Relaxed structures from a DFT study of a Si dangling bond (backed by three Si) near the interface of HfO2/SiO2 on Si(001)

They can include metastable forms and reference structures, such as a clean host or a free molecule. Learned potentials proposed many of the starting structures, and made any amorphous part.

A reaction's end (FH4Hf33O130Si122, net moment 1 μB), relaxed in HSE06:
290
Lattice="10.8885 0 0 0 10.8885 0 1.0762 -0.3654 37.9438" pbc="T T T"
O 2.853 2.708 0.155
O 8.282 8.132 0.212
Si 4.032 3.827 0.301
Si 9.464 9.241 0.288
Si 1.605 1.699 0.432
Si 2.037 7.064 0.377
Si 7.191 6.969 0.512
Si 4.126 9.407 0.463
Si 7.465 1.734 0.605
Si 9.09 3.491 0.655
Si 0.249 8.119 1.551
Si 2.825 0.043 1.653
Si 5.651 2.753 1.677
Si 3.025 5.449 1.714
Si 8.478 10.869 1.733
Si 0.085 2.756 1.818
Si 8.288 5.354 1.789
Si 5.631 8.18 1.772
Si 4.256 1.368 3.007
Si 9.773 6.764 2.989
Si 1.513 9.517 3.01
Si 1.541 4.146 3.053
Si 4.327 6.787 3.137
Si 7.034 9.548 3.071
Si 9.773 1.292 3.179
Si 6.909 4.089 3.16
Si 5.625 0.012 4.393
Si 2.904 2.733 4.378
Si 8.338 2.696 4.428
Si 0.202 5.471 4.435
Si 8.402 8.137 4.374
Si 2.898 8.176 4.388
Si 5.626 5.45 4.54
Si 0.239 10.828 4.491
Si 1.589 1.36 5.786
Si 6.977 1.354 5.779
Si 4.231 4.069 5.804
Si 9.721 4.074 5.768
Si 1.554 6.829 5.778
Si 7.046 6.816 5.804
Si 4.275 9.527 5.763
Si 9.724 9.483 5.793
Si 8.352 -0.017 7.108
Si 5.625 2.717 7.13
Si 11.088 2.715 7.127
Si 2.895 5.462 7.133
Si 5.652 8.176 7.133
Si 2.94 0.007 7.152
Si 8.383 5.433 7.157
Si 11.084 8.147 7.157
Si 9.705 1.348 8.469
Si 4.304 1.368 8.515
Si 1.547 4.103 8.485
Si 6.987 4.069 8.489
Si 4.283 6.798 8.485
Si 9.733 6.795 8.528
Si 1.561 9.517 8.49
Si 7.017 9.535 8.496
Si 11.047 -0.033 9.817
Si 8.335 2.695 9.842
Si 2.944 2.775 9.825
Si 5.638 5.434 9.849
Si 2.942 8.172 9.847
Si 5.684 0.014 9.858
Si 11.087 5.433 9.876
Si 8.358 8.166 9.866
Si 1.552 1.369 11.059
Si 9.672 4.074 11.182
Si 1.576 6.812 11.206
Si 6.977 6.806 11.208
Si 4.345 9.526 11.188
Si 7.016 1.348 11.277
Si 4.307 4.096 11.259
Si 9.697 9.527 11.253
Si 2.959 0.079 12.388
Si 11.051 2.645 12.415
Si 5.667 2.721 12.643
Si 2.959 5.51 12.59
Si 8.329 5.455 12.557
Si 5.673 8.172 12.618
Si 11.101 8.166 12.563
Si 8.321 -0.049 12.681
Si 1.521 4.034 13.687
Si 1.661 9.6 13.731
Si 4.27 1.304 13.915
Si 9.776 1.315 13.911
Si 9.722 6.809 13.913
Si 7.003 4.116 14.008
Si 4.248 6.912 14.035
Si 6.996 9.47 14.137
Si 2.614 2.514 15.046
Si 10.925 5.173 15.044
Si 0.554 0.181 15.144
Si 8.717 2.962 15.164
Si 3.275 8.77 15.201
Si 5.089 10.391 15.215
Si 5.849 5.761 15.297
Si 8.235 7.84 15.447
O 1.557 1.39 15.583
O 9.831 4.078 15.645
O 7.056 6.761 15.749
H 0.821 5.793 16.133
O 3.035 3.331 16.386
O 8.166 2.195 16.498
O 11.203 10.252 16.549
H 5.364 -0.071 16.617
O 5.119 5.401 16.708
O 2.494 8.661 16.673
O 8.907 8.096 16.935
Si 1.288 9.369 17.518
Si 2.579 3.391 17.933
O 6.468 3.546 17.893
Si 7.858 2.725 17.992
O 10.036 5.929 17.982
O 1.062 3.995 18.068
Si 5.308 4.647 18.111
Si 9.79 7.518 18.177
O 11.226 8.257 18.205
O 2.658 1.909 18.549
O 9.216 3.491 18.475
O 3.819 4.211 18.612
Si 10.495 4.508 18.63
O 1.964 10.269 18.682
O 7.466 1.511 18.958
O 5.935 5.569 19.288
Si 2.059 0.772 19.505
O 9.022 7.763 19.616
O 11.446 1.278 19.881
O 6.663 10.091 19.971
Si 7.531 0.56 20.245
O 10.706 4.744 20.203
O 9.122 0.269 20.448
Si 6.374 5.199 20.802
O 2.926 0.613 20.854
Si 10.387 1.044 21.05
O 7.815 4.55 21.091
Si 9.198 8 21.212
Hf 5.995 8.811 21.291
O 5.271 4.177 21.441
O 6.366 6.673 21.499
O 7.067 1.226 21.632
O 10.354 8.96 21.612
O 3.246 5.784 21.672
Hf 9.71 4.48 21.817
O 10.032 2.428 21.892
O 4.151 8.252 21.885
O 7.849 8.568 22.028
O 9.315 6.589 22.062
O 2.843 3.175 22.175
Si 3.881 4.393 22.198
O 1.556 7.727 22.152
O 11.043 0.297 22.331
Si 3.015 7.212 22.374
O 5.417 10.275 22.573
Hf 3.13 1.06 22.765
O 11.272 4.824 23.147
Hf 0.697 9.257 23.126
Hf 7.575 6.651 23.317
O 2.593 9.984 23.278
Hf 6.575 0.869 23.519
O 4.885 1.955 23.568
O 1.582 1.841 23.72
O 6.467 5.029 23.828
Hf 10.434 1.566 23.944
O 3.837 4.624 23.852
O 8.851 4.886 23.944
O 8.404 2.005 24.001
O 3.347 7.234 24.046
O 5.879 7.626 24.044
Hf 4.443 9.215 24.122
Hf 1.839 3.851 24.175
Hf 10.422 6.054 24.723
O 11.458 7.851 24.66
O 10.639 10.636 24.732
O 8.723 7.458 24.778
O 6.219 10.176 24.89
Hf 7.498 3.629 25.015
Hf 5.041 5.939 24.991
O 3.711 0.351 25.068
O 11.001 3.084 25.259
O 6.571 1.699 25.522
O 1.372 5.506 25.452
Hf 4.533 2.21 25.701
O 2.71 3.028 25.891
O 5.582 4.028 25.935
Hf 2.153 7.338 26.008
O 3.707 8.795 26.023
O 6.697 6.291 26.333
O 3.751 6.047 26.508
O 8.612 9.786 26.518
O 9.786 6.018 26.603
Hf 6.83 -0.22 26.747
Hf 8.303 7.599 26.776
Hf 10.53 10.45 26.786
O 1.458 0.794 26.859
O 7.984 3.773 26.912
O 1.281 9.141 26.872
Hf 3.022 10.492 26.908
O 9.93 1.477 27.045
Hf 0.936 2.731 27.159
O 4.691 0.923 27.345
O 6.507 8.848 27.557
Hf 6.512 4.938 27.899
O 9.977 7.949 28.02
O 1.938 6.918 28.065
O 7.26 1.162 28.177
O 10.383 3.935 28.208
O 2.24 3.804 28.319
Hf 8.873 2.516 28.382
O 4.91 3.708 28.476
Hf 3.381 5.487 28.489
O 8.029 6.19 28.55
Hf 9.961 5.879 28.741
O 5.218 6.425 28.846
O 2.773 9.738 28.872
O 10.623 10.345 28.867
Hf 0.834 8.53 28.974
Hf 5.597 1.901 29.203
O 0.916 1.889 29.36
O 7.3 3.484 29.413
Hf 5.777 8.361 29.384
O 5.406 10.514 29.647
O 3.728 1.532 29.892
O 11.064 6.954 30.114
Hf 2.352 2.99 30.203
O 9.262 1.877 30.267
O 2.89 5.127 30.371
O 7.387 8.241 30.372
Hf 3.606 10.399 30.518
Hf 10.889 0.502 30.582
O 9.551 4.64 30.802
O 4.423 8.514 30.889
O 0.905 9.373 30.881
O 5.862 2.496 31.25
Hf 7.931 3.255 31.401
O 1.941 0.87 31.596
O 1.08 3.698 31.684
Si 7.726 8.434 31.937
O 3.531 3.413 32.049
Si 10.597 4.494 32.013
O 7.076 4.932 32.096
Hf 11.173 7.871 32.133
O 2.416 7.231 32.241
O 9.186 7.877 32.2
O 9.89 0.109 32.284
O 7.475 9.977 32.318
Hf 2.535 5.207 32.448
Si 4.835 2.61 32.518
O 7.837 1.729 32.644
O 11.261 5.825 32.628
O 3.205 9.863 32.687
O 6.525 7.609 32.752
Si 8.423 0.266 32.935
O 4.24 1.136 32.877
O 4.747 5.982 32.944
Hf 4.078 7.984 32.926
Si 2.731 0.496 32.99
O 9.822 3.592 33.144
Si 6.394 5.961 33.099
O 5.425 3.308 33.864
O 11.224 8.687 33.949
O 1.899 0.813 34.299
O 2.495 5.242 34.412
O 7.197 5.86 34.512
O 8.268 0.068 34.554
Si 9.994 3.425 34.804
O 3.434 7.693 34.794
O 11.512 2.889 35.198
O 8.798 2.485 35.294
O 9.293 7.433 35.265
O 3.485 2.52 35.35
Si 5.11 2.778 35.391
O 9.613 4.892 35.352
Si 2.533 6.495 35.416
Si 10.769 8.129 35.374
O 6.2 1.556 35.515
Si 1.96 1.934 35.483
Si 8.474 6.054 35.507
Si 7.809 1.226 35.583
O 11.861 6.951 35.735
O 5.439 3.771 36.64
O 10.833 9.177 36.63
O 1.904 1.184 36.914
O 2.968 5.956 36.874
H 11.447 6.005 36.857
O 7.827 6.024 36.988
O 8.12 0.753 37.082
H 5.856 9.623 37.205
F 11.246 5.497 37.648
O 4.117 7.92 37.922

A reaction's end (FH4Hf33O130Si122, net moment 1 μB), relaxed in HSE06:
290
Lattice="10.8885 0 0 0 10.8885 0 1.0762 -0.3654 37.9438" pbc="T T T"
O 2.831 2.744 0.159
O 8.241 8.196 0.19
Si 4.018 3.857 0.279
Si 9.451 9.272 0.259
Si 1.579 1.736 0.403
Si 1.985 7.059 0.379
Si 4.086 9.402 0.436
Si 7.182 7.004 0.481
Si 7.43 1.703 0.599
H 9.545 5.67 0.62
Si 9.118 3.405 0.737
Si 2.815 0.072 1.619
Si 0.22 8.15 1.555
Si 8.468 -0.017 1.746
Si 5.648 2.782 1.654
Si 3.016 5.467 1.714
Si 8.434 5.49 1.722
Si 5.609 8.191 1.747
Si 0.117 2.728 1.905
Si 4.251 1.395 2.99
Si 1.521 9.54 2.995
Si 6.966 4.108 3.108
Si 1.556 4.174 3.081
Si 4.331 6.798 3.129
Si 9.784 6.861 3.076
Si 7.015 9.55 3.068
Si 9.771 1.267 3.217
Si 5.618 0.035 4.381
Si 8.356 2.715 4.429
Si 2.919 2.755 4.389
Si 2.907 8.195 4.38
Si 8.386 8.19 4.427
Si 0.213 5.505 4.457
Si 5.668 5.468 4.507
Si 0.257 10.827 4.51
Si 1.598 1.382 5.793
Si 6.974 1.378 5.77
Si 4.264 4.093 5.791
Si 9.729 4.101 5.776
Si 7.046 6.834 5.82
Si 1.572 6.858 5.79
Si 9.732 9.516 5.827
Si 4.276 9.55 5.76
Si 8.356 0.023 7.119
Si 0.207 2.737 7.133
Si 5.635 2.738 7.133
Si 2.92 5.483 7.128
Si 5.649 8.198 7.137
Si 2.945 0.025 7.158
Si 8.388 5.451 7.168
Si 0.203 8.163 7.173
Si 4.311 1.387 8.518
Si 9.711 1.377 8.482
Si 1.564 4.125 8.481
Si 6.994 4.086 8.499
Si 4.289 6.82 8.496
Si 9.74 6.811 8.539
Si 1.567 9.537 8.501
Si 7.022 9.557 8.496
Si 11.051 -0.012 9.825
Si 2.952 2.793 9.828
Si 5.69 0.032 9.862
Si 8.342 2.717 9.855
Si 11.099 5.448 9.879
Si 5.645 5.454 9.857
Si 2.946 8.19 9.857
Si 8.363 8.187 9.87
Si 1.559 1.389 11.064
Si 9.683 4.094 11.191
Si 1.581 6.829 11.213
Si 6.985 6.825 11.214
Si 4.352 9.544 11.194
Si 7.021 1.364 11.283
Si 4.312 4.113 11.265
Si 9.701 9.545 11.259
Si 2.965 0.096 12.392
Si 11.057 2.661 12.423
Si 5.671 2.737 12.648
Si 2.963 5.525 12.597
Si 8.337 5.473 12.564
Si 5.678 8.189 12.624
Si 11.104 8.181 12.569
Si 8.325 -0.034 12.688
Si 1.527 4.049 13.696
Si 1.667 9.615 13.732
Si 4.275 1.319 13.922
Si 9.781 1.329 13.915
Si 9.727 6.825 13.922
Si 7.01 4.131 14.012
Si 4.254 6.926 14.04
Si 7.001 9.485 14.146
Si 0.557 0.191 15.148
Si 2.617 2.526 15.053
Si 10.93 5.186 15.053
Si 8.72 2.974 15.171
Si 3.278 8.782 15.204
Si 5.092 10.405 15.222
Si 5.852 5.772 15.303
Si 8.239 7.853 15.456
O 1.56 1.4 15.583
O 9.834 4.09 15.647
O 7.058 6.774 15.751
H 0.826 5.806 16.142
O 3.037 3.34 16.393
O 8.166 2.202 16.499
O 11.205 10.258 16.549
H 5.367 -0.056 16.623
O 5.122 5.406 16.711
O 2.494 8.667 16.671
O 8.91 8.105 16.941
Si 1.29 9.375 17.521
Si 2.577 3.397 17.942
O 6.463 3.543 17.891
Si 7.856 2.726 17.997
O 10.037 5.934 17.983
O 1.06 4 18.069
Si 5.309 4.649 18.116
Si 9.791 7.522 18.184
O 11.228 8.262 18.205
O 9.214 3.497 18.473
O 2.658 1.916 18.555
O 3.818 4.22 18.616
Si 10.493 4.512 18.636
O 1.969 10.276 18.679
O 7.466 1.51 18.959
O 5.941 5.569 19.288
Si 2.062 0.775 19.512
O 9.022 7.765 19.618
O 11.446 1.275 19.884
O 6.662 10.087 19.971
Si 7.53 0.556 20.248
O 10.704 4.746 20.207
O 9.123 0.266 20.443
Si 6.377 5.197 20.805
O 2.93 0.609 20.856
Si 10.386 1.04 21.052
O 7.816 4.542 21.087
Si 9.196 7.998 21.217
Hf 5.994 8.809 21.296
O 5.27 4.175 21.437
O 6.371 6.671 21.499
O 7.069 1.219 21.636
O 10.356 8.954 21.611
O 3.244 5.777 21.669
Hf 9.708 4.474 21.824
O 10.031 2.424 21.892
O 4.15 8.244 21.876
O 7.849 8.569 22.032
O 9.311 6.584 22.06
O 2.847 3.166 22.173
Si 3.881 4.388 22.197
O 1.556 7.722 22.15
O 11.04 0.29 22.332
Si 3.015 7.207 22.371
O 5.41 10.273 22.576
Hf 3.135 1.052 22.771
O 11.274 4.816 23.147
Hf 0.697 9.25 23.129
Hf 7.575 6.648 23.322
O 2.593 9.977 23.278
Hf 6.577 0.861 23.525
O 4.888 1.95 23.574
O 1.583 1.832 23.718
O 3.836 4.619 23.849
O 6.467 5.024 23.823
Hf 10.435 1.556 23.949
O 8.852 4.879 23.941
O 8.404 1.997 24.001
O 3.348 7.229 24.043
O 5.878 7.622 24.042
Hf 4.441 9.21 24.127
Hf 1.84 3.843 24.175
Hf 10.423 6.046 24.727
O 11.461 7.842 24.659
O 10.639 10.626 24.733
O 8.726 7.452 24.779
O 6.221 10.167 24.892
Hf 7.497 3.621 25.013
Hf 5.04 5.932 24.99
O 3.713 0.341 25.068
O 11.004 3.075 25.257
O 6.573 1.689 25.526
O 1.374 5.497 25.453
Hf 4.536 2.199 25.709
O 2.712 3.018 25.89
O 5.583 4.019 25.928
Hf 2.155 7.327 26.01
O 3.708 8.785 26.026
O 6.698 6.276 26.325
O 3.753 6.036 26.508
O 8.611 9.777 26.519
O 9.786 6.006 26.602
Hf 6.827 -0.236 26.753
Hf 8.302 7.588 26.78
Hf 10.529 10.438 26.789
O 1.459 0.782 26.855
O 7.986 3.761 26.908
O 1.281 9.129 26.872
Hf 3.02 10.479 26.913
O 9.932 1.466 27.044
Hf 0.938 2.719 27.159
O 4.693 0.906 27.347
O 6.508 8.829 27.555
Hf 6.512 4.924 27.894
O 9.975 7.94 28.021
O 1.943 6.909 28.067
O 7.263 1.148 28.18
O 10.388 3.921 28.197
O 2.243 3.792 28.32
Hf 8.875 2.507 28.382
O 4.91 3.683 28.462
Hf 3.378 5.476 28.494
O 8.024 6.182 28.54
Hf 9.956 5.864 28.747
O 5.22 6.4 28.841
O 2.77 9.725 28.873
O 10.624 10.336 28.868
Hf 0.831 8.517 28.975
Hf 5.599 1.891 29.2
O 0.927 1.871 29.359
O 7.3 3.473 29.409
Hf 5.777 8.335 29.385
O 5.412 10.485 29.643
O 3.736 1.511 29.9
O 11.068 6.94 30.11
Hf 2.36 2.974 30.202
O 9.272 1.878 30.268
O 2.907 5.106 30.379
O 7.387 8.214 30.37
Hf 3.62 10.369 30.519
Hf 10.897 0.489 30.584
O 9.544 4.659 30.74
O 4.418 8.478 30.883
O 0.899 9.359 30.883
O 5.854 2.506 31.24
Hf 7.934 3.242 31.404
O 1.947 0.846 31.611
O 1.062 3.691 31.651
Si 7.719 8.405 31.936
Si 10.58 4.496 31.957
O 3.506 3.383 32.069
O 7.085 4.923 32.097
Hf 11.165 7.862 32.139
O 9.176 7.842 32.198
O 9.879 0.098 32.273
O 2.402 7.21 32.258
O 7.469 9.948 32.316
Si 4.831 2.597 32.509
Hf 2.512 5.184 32.462
O 7.807 1.7 32.626
O 11.244 5.807 32.612
O 6.51 7.589 32.749
O 3.23 9.834 32.68
Si 8.41 0.244 32.921
O 4.26 1.114 32.872
O 4.74 5.949 32.946
Hf 4.068 7.947 32.949
Si 2.755 0.461 32.991
O 9.76 3.583 33.052
Si 6.386 5.942 33.099
O 5.435 3.303 33.848
O 11.188 8.714 33.931
O 1.961 0.729 34.332
O 2.457 5.222 34.422
O 8.261 0.058 34.543
O 7.181 5.86 34.519
Si 10.002 3.425 34.719
O 3.437 7.633 34.813
O 11.544 2.856 34.949
O 8.815 2.486 35.249
O 9.624 4.907 35.23
O 3.493 2.515 35.328
O 9.273 7.459 35.26
Si 1.958 1.941 35.419
Si 5.114 2.784 35.372
Si 2.463 6.474 35.438
Si 10.764 8.139 35.366
O 6.213 1.574 35.521
Si 8.494 6.055 35.468
Si 7.823 1.236 35.553
O 11.846 6.998 35.73
O 5.426 3.786 36.623
O 10.817 9.217 36.614
O 1.848 1.286 36.902
O 2.882 5.915 36.909
O 7.883 5.984 36.975
O 8.143 0.76 37.056
F 10.643 3.434 37.187
H 5.813 9.598 37.167
O 4.065 7.916 37.922

A reaction's end (FH3Hf33O130Si122), relaxed in HSE06:
289
Lattice="10.8885 0 0 0 10.8885 0 1.0762 -0.3654 37.9438" pbc="T T T"
O 2.843 2.728 0.162
O 8.319 8.109 0.218
Si 4.024 3.847 0.289
Si 9.461 9.262 0.266
Si 1.577 1.736 0.408
Si 1.999 7.051 0.371
Si 4.096 9.394 0.429
Si 7.203 6.965 0.487
Si 7.5 1.795 0.594
Si 9.17 3.582 0.724
Si 0.238 8.143 1.547
Si 2.812 0.057 1.616
Si 8.476 0.007 1.718
Si 5.658 2.773 1.664
Si 3.022 5.46 1.715
Si 5.63 8.187 1.734
Si 8.285 5.409 1.848
Si 0.116 2.746 1.896
Si 4.258 1.373 2.983
Si 9.786 6.804 3.017
Si 1.524 9.528 2.999
Si 7.029 9.56 3.047
Si 1.57 4.158 3.085
Si 4.341 6.796 3.123
Si 9.772 1.276 3.206
Si 6.91 4.089 3.175
Si 5.622 0.019 4.379
Si 2.929 2.738 4.387
Si 8.343 2.697 4.446
Si 0.212 5.486 4.446
Si 2.911 8.185 4.379
Si 8.401 8.169 4.379
Si 5.636 5.464 4.542
Si 0.253 10.826 4.502
Si 1.601 1.37 5.789
Si 6.972 1.354 5.781
Si 4.247 4.079 5.811
Si 9.729 4.086 5.774
Si 1.567 6.844 5.781
Si 7.055 6.833 5.805
Si 4.28 9.537 5.76
Si 9.73 9.496 5.805
Si 8.356 -0.004 7.114
Si 0.208 2.724 7.13
Si 5.634 2.725 7.138
Si 2.905 5.471 7.135
Si 5.657 8.187 7.134
Si 2.947 0.014 7.155
Si 8.389 5.445 7.16
Si 0.203 8.154 7.163
Si 4.309 1.375 8.52
Si 9.711 1.359 8.473
Si 1.556 4.112 8.487
Si 6.996 4.078 8.494
Si 4.29 6.807 8.489
Si 9.741 6.802 8.533
Si 1.567 9.526 8.494
Si 7.023 9.543 8.5
Si 11.052 -0.024 9.821
Si 8.344 2.705 9.848
Si 2.95 2.782 9.829
Si 5.69 0.022 9.862
Si 5.644 5.442 9.853
Si 11.095 5.439 9.88
Si 2.948 8.179 9.851
Si 8.364 8.173 9.87
Si 1.557 1.377 11.063
Si 9.68 4.082 11.188
Si 1.582 6.819 11.209
Si 6.984 6.813 11.212
Si 4.351 9.533 11.191
Si 7.022 1.356 11.28
Si 4.313 4.103 11.263
Si 9.702 9.534 11.257
Si 2.964 0.085 12.39
Si 11.057 2.651 12.42
Si 5.672 2.727 12.646
Si 2.964 5.516 12.594
Si 8.335 5.46 12.563
Si 5.678 8.179 12.621
Si 11.106 8.172 12.567
Si 8.326 -0.043 12.684
Si 1.527 4.04 13.692
Si 1.667 9.605 13.732
Si 4.275 1.31 13.919
Si 9.781 1.32 13.914
Si 9.727 6.815 13.918
Si 7.009 4.121 14.014
Si 4.253 6.918 14.038
Si 7.001 9.476 14.141
Si 10.93 5.177 15.05
Si 0.557 0.184 15.147
Si 2.619 2.518 15.05
Si 8.721 2.965 15.171
Si 3.279 8.775 15.204
Si 5.094 10.397 15.219
Si 5.852 5.766 15.301
Si 8.24 7.845 15.452
O 1.561 1.393 15.581
O 9.835 4.081 15.645
O 7.059 6.767 15.748
H 0.826 5.798 16.138
O 3.037 3.334 16.39
O 8.171 2.193 16.501
O 11.207 10.253 16.549
H 5.37 -0.065 16.62
O 5.119 5.407 16.709
O 2.497 8.663 16.672
O 8.912 8.099 16.937
Si 1.291 9.371 17.521
Si 2.58 3.392 17.939
O 6.47 3.549 17.881
Si 7.858 2.726 17.996
O 10.039 5.93 17.981
O 1.063 3.997 18.069
Si 5.311 4.648 18.113
Si 9.793 7.518 18.181
O 11.23 8.257 18.204
O 9.217 3.494 18.474
O 2.659 1.911 18.551
O 3.822 4.213 18.613
Si 10.496 4.51 18.635
O 1.968 10.272 18.681
O 7.459 1.517 18.963
O 5.941 5.568 19.286
Si 2.062 0.773 19.511
O 9.023 7.764 19.615
O 11.447 1.276 19.883
O 6.661 10.091 19.97
Si 7.529 0.559 20.248
O 10.706 4.746 20.206
O 9.123 0.27 20.439
Si 6.376 5.199 20.804
O 2.929 0.61 20.856
Si 10.386 1.043 21.05
O 7.816 4.545 21.087
Si 9.197 8 21.214
Hf 5.993 8.812 21.296
O 5.27 4.177 21.437
O 6.37 6.674 21.497
O 7.071 1.22 21.637
O 10.357 8.957 21.608
O 3.244 5.781 21.669
Hf 9.709 4.478 21.822
O 10.03 2.427 21.89
O 4.149 8.248 21.873
O 7.85 8.57 22.029
O 9.312 6.587 22.059
O 1.555 7.725 22.15
O 2.846 3.17 22.172
Si 3.881 4.391 22.196
O 11.037 0.293 22.331
Si 3.015 7.211 22.37
O 5.411 10.276 22.576
Hf 3.134 1.057 22.771
O 11.273 4.82 23.146
Hf 0.696 9.254 23.127
Hf 7.575 6.651 23.32
O 2.593 9.981 23.277
Hf 6.576 0.865 23.526
O 4.888 1.954 23.573
O 1.582 1.837 23.716
O 3.836 4.623 23.849
O 6.467 5.028 23.823
Hf 10.434 1.561 23.947
O 8.851 4.883 23.941
O 8.404 2.003 24.001
O 3.347 7.234 24.042
O 5.878 7.627 24.04
Hf 4.441 9.214 24.126
Hf 1.84 3.847 24.174
Hf 10.422 6.051 24.726
O 11.459 7.847 24.658
O 10.638 10.631 24.732
O 8.725 7.457 24.776
O 6.218 10.172 24.894
Hf 7.496 3.627 25.014
Hf 5.04 5.937 24.989
O 3.711 0.347 25.067
O 11.003 3.08 25.256
O 6.572 1.695 25.526
O 1.373 5.502 25.452
Hf 4.535 2.204 25.707
O 2.712 3.023 25.889
O 5.582 4.025 25.929
Hf 2.154 7.333 26.009
O 3.707 8.79 26.025
O 6.697 6.283 26.325
O 3.752 6.043 26.506
O 8.609 9.784 26.518
O 9.784 6.013 26.601
Hf 6.825 -0.229 26.755
Hf 8.301 7.596 26.778
Hf 10.527 10.445 26.788
O 1.458 0.788 26.855
O 7.985 3.769 26.909
O 1.28 9.136 26.871
Hf 3.019 10.485 26.912
O 9.931 1.472 27.045
Hf 0.937 2.726 27.158
O 4.693 0.912 27.347
O 6.508 8.836 27.558
Hf 6.511 4.932 27.895
O 9.975 7.948 28.017
O 1.942 6.916 28.066
O 7.263 1.155 28.181
O 10.388 3.929 28.195
O 2.243 3.8 28.318
Hf 8.874 2.515 28.382
O 4.91 3.691 28.465
Hf 3.378 5.485 28.492
O 8.023 6.192 28.541
Hf 9.955 5.872 28.744
O 5.22 6.409 28.842
O 2.769 9.733 28.874
O 10.623 10.343 28.868
Hf 0.83 8.525 28.975
Hf 5.6 1.899 29.202
O 0.928 1.879 29.358
O 7.299 3.48 29.411
Hf 5.779 8.345 29.39
O 5.411 10.492 29.645
O 3.737 1.518 29.901
O 11.065 6.949 30.108
Hf 2.363 2.982 30.198
O 9.272 1.885 30.269
O 2.906 5.116 30.377
O 7.388 8.238 30.379
Hf 3.618 10.376 30.52
Hf 10.897 0.497 30.584
O 9.542 4.668 30.734
O 4.416 8.486 30.886
O 0.897 9.367 30.884
O 5.856 2.512 31.244
Hf 7.934 3.249 31.406
O 1.948 0.853 31.611
O 1.065 3.7 31.644
Si 10.583 4.504 31.947
Si 7.718 8.416 31.947
O 3.508 3.392 32.068
O 7.086 4.929 32.104
Hf 11.163 7.87 32.14
O 9.174 7.846 32.203
O 9.881 0.107 32.275
O 2.4 7.219 32.257
O 7.473 9.955 32.346
Si 4.831 2.605 32.513
Hf 2.514 5.192 32.458
O 7.81 1.71 32.633
O 11.243 5.815 32.606
O 3.228 9.842 32.685
O 6.506 7.596 32.75
Si 8.418 0.257 32.934
O 4.259 1.123 32.875
O 4.736 5.956 32.946
Si 2.754 0.471 32.993
O 9.768 3.583 33.04
Hf 4.063 7.956 32.953
Si 6.382 5.95 33.101
O 5.432 3.311 33.853
O 11.184 8.717 33.934
O 1.957 0.744 34.332
O 2.443 5.226 34.419
O 7.171 5.872 34.525
O 8.287 0.089 34.559
Si 10.009 3.448 34.706
O 3.425 7.635 34.813
O 11.536 2.864 34.969
O 9.634 4.937 35.193
O 3.495 2.52 35.336
O 8.821 2.527 35.263
O 9.258 7.478 35.264
Si 1.958 1.951 35.426
Si 5.116 2.79 35.379
Si 2.45 6.475 35.438
Si 10.755 8.145 35.369
O 6.225 1.586 35.525
Si 8.493 6.065 35.462
Si 7.838 1.268 35.564
O 11.836 7.003 35.736
O 5.428 3.788 36.633
O 10.801 9.22 36.619
O 1.842 1.293 36.906
O 2.877 5.91 36.903
O 7.903 5.963 36.975
O 8.175 0.82 37.07
F 10.784 3.709 37.231
H 5.819 9.601 37.162
O 4.086 7.9 37.908
